Relaxed crystal structures

Sc3BiN (Cmcm), relaxed in r2SCAN:
{"group": "Cmcm", "cell": {"a": 4.367, "b": 20.039, "c": 4.471}, "sites": [["Sc", "4c", 0, 0.95, 0.25], ["Sc", "4c", 0, 0.5628, 0.25], ["Sc", "4c", 0, 0.1746, 0.25], ["Bi", "4c", 0, 0.3279, 0.25], ["N", "4c", 0, 0.0637, 0.25]]}

Sc3SbTe (P4/nmm), relaxed in r2SCAN:
{"group": "P4/nmm", "origin": 2, "cell": {"a": 4.171, "c": 13.847}, "sites": [["Sc", "2a", 0.75, 0.25, 0], ["Sc", "2c", 0.25, 0.25, 0.1965], ["Sc", "2c", 0.25, 0.25, 0.6293], ["Sb", "2c", 0.25, 0.25, 0.8404], ["Te", "2c", 0.25, 0.25, 0.4054]]}

Sc3AsTe (P4/nmm), relaxed in r2SCAN:
{"group": "P4/nmm", "origin": 2, "cell": {"a": 4.012, "c": 13.759}, "sites": [["Sc", "2a", 0.75, 0.25, 0], ["Sc", "2c", 0.25, 0.25, 0.1902], ["Sc", "2c", 0.25, 0.25, 0.6496], ["As", "2c", 0.25, 0.25, 0.8486], ["Te", "2c", 0.25, 0.25, 0.4018]]}

Sc3GeTe (P4/nmm), relaxed in r2SCAN:
{"group": "P4/nmm", "origin": 2, "cell": {"a": 4.086, "c": 13.455}, "sites": [["Sc", "2a", 0.75, 0.25, 0], ["Sc", "2c", 0.25, 0.25, 0.1904], ["Sc", "2c", 0.25, 0.25, 0.6403], ["Ge", "2c", 0.25, 0.25, 0.8454], ["Te", "2c", 0.25, 0.25, 0.4049]]}

Sc3SbAs (P4/nmm), relaxed in PBEsol:
{"group": "P4/nmm", "origin": 2, "cell": {"a": 4.019, "c": 13.176}, "sites": [["Sc", "2a", 0.75, 0.25, 0], ["Sc", "2c", 0.25, 0.25, 0.1944], ["Sc", "2c", 0.25, 0.25, 0.6273], ["As", "2c", 0.25, 0.25, 0.8441], ["Sb", "2c", 0.25, 0.25, 0.4057]]}

Sc3AsTe (Pnma), relaxed in PBEsol:
{"group": "Pnma", "cell": {"a": 10.539, "b": 3.897, "c": 10.416}, "sites": [["Sc", "4c", 0.0441, 0.25, 0.8604], ["Sc", "4c", 0.8881, 0.25, 0.567], ["Sc", "4c", 0.2258, 0.25, 0.2131], ["As", "4c", 0.9838, 0.25, 0.3179], ["Te", "4c", 0.3053, 0.25, 0.5044]]}

Sc3SbTe (Pnma), relaxed in PBEsol:
{"group": "Pnma", "cell": {"a": 11.01, "b": 3.96, "c": 10.734}, "sites": [["Sc", "4c", 0.0426, 0.25, 0.8746], ["Sc", "4c", 0.8757, 0.25, 0.5676], ["Sc", "4c", 0.2174, 0.25, 0.209], ["Sb", "4c", 0.9759, 0.25, 0.3193], ["Te", "4c", 0.3063, 0.25, 0.5056]]}

Sc3SbTe (Pnma), relaxed in PBEsol:
{"group": "Pnma", "cell": {"a": 11.058, "b": 3.974, "c": 10.622}, "sites": [["Sc", "4c", 0.041, 0.25, 0.8785], ["Sc", "4c", 0.8706, 0.25, 0.5697], ["Sc", "4c", 0.2143, 0.25, 0.2047], ["Te", "4c", 0.9738, 0.25, 0.3216], ["Sb", "4c", 0.3057, 0.25, 0.5003]]}

Sc3AsTe (Pnma), relaxed in r2SCAN:
{"group": "Pnma", "cell": {"a": 10.64, "b": 3.94, "c": 10.564}, "sites": [["Sc", "4c", 0.0441, 0.25, 0.8572], ["Sc", "4c", 0.8859, 0.25, 0.5669], ["Sc", "4c", 0.2261, 0.25, 0.2127], ["As", "4c", 0.9844, 0.25, 0.3205], ["Te", "4c", 0.308, 0.25, 0.5045]]}

Sc3SbTe (Pnma), relaxed in PBEsol:
{"group": "Pnma", "cell": {"a": 7.381, "b": 4.101, "c": 15.435}, "sites": [["Sc", "4c", -0.009, 0.25, 0.3893], ["Sc", "4c", 0.1697, 0.25, 0.7747], ["Sc", "4c", 0.8611, 0.25, 0.9334], ["Te", "4c", 0.1094, 0.25, 0.2011], ["Sb", "4c", 0.2629, 0.25, 0.9529]]}

Sc3BiAs (Pnma), relaxed in r2SCAN:
{"group": "Pnma", "cell": {"a": 10.729, "b": 4.06, "c": 10.613}, "sites": [["Sc", "4c", 0.0496, 0.25, 0.8482], ["Sc", "4c", 0.8812, 0.25, 0.5643], ["Sc", "4c", 0.2298, 0.25, 0.2151], ["As", "4c", 0.9889, 0.25, 0.3242], ["Bi", "4c", 0.3128, 0.25, 0.507]]}

Sc3BiAs (Pnma), relaxed in r2SCAN:
{"group": "Pnma", "cell": {"a": 7.414, "b": 4.145, "c": 15.06}, "sites": [["Sc", "4c", 1.0071, 0.25, 0.4034], ["Sc", "4c", 0.1626, 0.25, 0.7829], ["Sc", "4c", 0.8595, 0.25, 0.9437], ["Bi", "4c", 0.1249, 0.25, 0.201], ["As", "4c", 0.259, 0.25, 0.9551]]}

Sc3BiAs (P4/nmm), relaxed in r2SCAN:
{"group": "P4/nmm", "origin": 2, "cell": {"a": 4.12, "c": 13.571}, "sites": [["Sc", "2a", 0.75, 0.25, 0], ["Sc", "2c", 0.25, 0.25, 0.2096], ["Sc", "2c", 0.25, 0.25, 0.5961], ["Bi", "2c", 0.25, 0.25, 0.8291], ["As", "2c", 0.25, 0.25, 0.4014]]}
